Relaxed structures: P63/mmc Ti2InN(0001) on Fm-3m Cu(110)

7 cells of Ti2InN(0001) on 6 of Cu(110), with [1-100] along [1-10]; the film is strained by −0.2% and −4.9% in the plane and +1.8% along its normal. The learned potential PET-MAD placed the film on the substrate, for up to three pairs of terminations. DFT then relaxed up to 6 Å on each side of the interface, with the rest of the substrate held and the rest of the film rigid, and the same atoms of each slab alone.

The interface (60 Cu, 14 In, 14 N and 28 Ti atoms), relaxed in r2SCAN+rVV10:
116
Lattice="-5.0479 0 0 -2.5239 -10.7081 0 0 0 38.4" pbc="T T F"
Cu -6.306 -8.925 6.767
Cu -3.782 -8.925 6.767
Cu -6.306 -5.356 6.767
Cu -3.782 -5.356 6.767
Cu -3.782 -1.787 6.767
Cu -1.258 -1.787 6.767
Cu -5.044 -7.141 7.902
Cu -2.52 -7.141 7.902
Cu -5.044 -3.571 7.902
Cu -2.52 -3.571 7.902
Cu -5.044 -0.002 7.902
Cu -2.52 -0.002 7.902
Cu -6.305 -8.923 9.199
Cu -3.781 -8.923 9.199
Cu -6.305 -5.354 9.199
Cu -3.781 -5.354 9.199
Cu -3.781 -1.784 9.199
Cu -1.257 -1.784 9.199
Cu -5.046 -7.139 10.434
Cu -2.523 -7.139 10.434
Cu -5.046 -3.57 10.434
Cu -2.523 -3.57 10.434
Cu -5.046 0 10.434
Cu -2.523 0 10.434
Cu -6.31 -8.924 11.673
Cu -3.786 -8.924 11.673
Cu -3.786 -5.354 11.673
Cu -1.262 -5.354 11.673
Cu -3.786 -1.785 11.673
Cu -1.262 -1.785 11.673
Cu -5.046 -7.139 12.929
Cu -2.529 -7.139 12.93
Cu -5.05 -3.571 12.929
Cu -2.524 -3.569 12.93
Cu -2.521 0.001 12.93
Cu -0.005 -0.001 12.93
Cu -6.313 -8.925 14.182
Cu -3.786 -8.923 14.218
Cu -3.787 -5.351 14.204
Cu -1.263 -5.358 14.191
Cu -3.789 -1.782 14.187
Cu -1.261 -1.788 14.21
Cu -5.05 -7.141 15.423
Cu -2.524 -7.138 15.432
Cu -5.049 -3.57 15.428
Cu -2.526 -3.569 15.425
Cu -2.527 -0.001 15.422
Cu 0 0 15.435
Cu -6.303 -8.919 16.696
Cu -1.257 -5.327 16.724
Cu -3.781 -1.807 16.71
Cu -3.791 -8.93 16.791
Cu -3.785 -5.384 16.756
Cu -1.265 -1.761 16.774
Cu -7.527 -10.701 17.892
Cu -2.485 -7.159 17.89
Cu -5.075 -7.12 17.879
Cu -2.525 -3.598 17.882
Cu -5.033 -3.543 17.886
Cu -2.562 -0.008 17.878
Ti -6.358 -9.012 19.781
Ti -3.84 -1.397 19.818
Ti -6.361 -5.931 19.852
Ti -3.84 -4.45 19.916
Ti -1.311 -2.883 19.947
Ti -3.829 -10.544 19.992
Ti -3.831 -7.497 19.981
N -2.988 -9.017 21.05
N -5.548 -10.549 21.055
N -5.546 -7.479 21.059
N -3 -5.962 21.057
N -5.534 -4.419 21.066
N -3.016 -2.906 21.062
N -0.47 -1.364 21.058
Ti -7.208 -10.538 22.182
Ti -4.712 -9.013 22.198
Ti -2.164 -7.492 22.185
Ti -4.705 -5.947 22.201
Ti -2.178 -4.438 22.198
Ti -4.694 -2.882 22.195
Ti -2.186 -1.372 22.199
In -3.888 -10.541 24.603
In -6.412 -9.011 24.603
In -3.888 -7.481 24.603
In -6.412 -5.952 24.603
In -3.888 -4.422 24.603
In -1.364 -2.892 24.603
In -3.888 -1.362 24.603
Ti -7.247 -10.543 26.977
Ti -4.723 -9.013 26.977
Ti -2.2 -7.483 26.977
Ti -4.723 -5.954 26.977
Ti -2.2 -4.424 26.977
Ti -4.723 -2.894 26.977
Ti -2.2 -1.364 26.977
N -5.556 -10.542 28.127
N -3.032 -9.013 28.127
N -5.556 -7.483 28.127
N -3.032 -5.953 28.127
N -5.556 -4.423 28.127
N -3.032 -2.894 28.127
N -0.508 -1.364 28.127
Ti -3.865 -10.544 29.264
Ti -6.389 -9.014 29.264
Ti -3.865 -7.484 29.264
Ti -6.389 -5.954 29.264
Ti -3.865 -4.425 29.264
Ti -1.341 -2.895 29.264
Ti -3.865 -1.365 29.264
In -7.232 -10.541 31.74
In -4.708 -9.011 31.74
In -2.184 -7.481 31.74
In -4.708 -5.951 31.74
In -2.184 -4.422 31.74
In -4.708 -2.892 31.74
In -2.184 -1.362 31.74

The strained slab of P63/mmc Ti2InN(0001) alone (14 In, 14 N and 28 Ti atoms), relaxed in r2SCAN+rVV10:
56
Lattice="-5.0479 0 0 -2.5239 -10.7081 0 0 0 25.6" pbc="T T F"
Ti -3.819 -10.551 6.886
Ti -6.343 -9.021 6.886
Ti -3.819 -7.491 6.886
Ti -6.343 -5.962 6.886
Ti -3.819 -4.432 6.886
Ti -1.296 -2.902 6.886
Ti -3.819 -1.373 6.886
N -5.508 -10.549 8.013
N -2.984 -9.019 8.013
N -5.508 -7.49 8.013
N -2.984 -5.96 8.013
N -5.508 -4.43 8.013
N -2.984 -2.9 8.013
N -0.46 -1.371 8.013
Ti -7.195 -10.548 9.147
Ti -4.671 -9.018 9.147
Ti -2.147 -7.488 9.147
Ti -4.671 -5.959 9.147
Ti -2.147 -4.429 9.147
Ti -4.671 -2.899 9.147
Ti -2.147 -1.369 9.147
In -3.853 -10.544 11.558
In -6.377 -9.015 11.558
In -3.853 -7.485 11.558
In -6.377 -5.955 11.558
In -3.853 -4.425 11.558
In -1.329 -2.896 11.558
In -3.853 -1.366 11.558
Ti -7.212 -10.546 13.932
Ti -4.688 -9.017 13.932
Ti -2.164 -7.487 13.932
Ti -4.688 -5.957 13.932
Ti -2.164 -4.427 13.932
Ti -4.688 -2.898 13.932
Ti -2.164 -1.368 13.932
N -5.52 -10.546 15.082
N -2.996 -9.016 15.082
N -5.52 -7.486 15.082
N -2.996 -5.957 15.082
N -5.52 -4.427 15.082
N -2.996 -2.897 15.082
N -0.472 -1.367 15.082
Ti -3.829 -10.547 16.219
Ti -6.353 -9.018 16.219
Ti -3.829 -7.488 16.219
Ti -6.353 -5.958 16.219
Ti -3.829 -4.428 16.219
Ti -1.305 -2.898 16.219
Ti -3.829 -1.369 16.219
In -7.196 -10.544 18.695
In -4.672 -9.014 18.695
In -2.148 -7.485 18.695
In -4.672 -5.955 18.695
In -2.148 -4.425 18.695
In -4.672 -2.895 18.695
In -2.148 -1.366 18.695
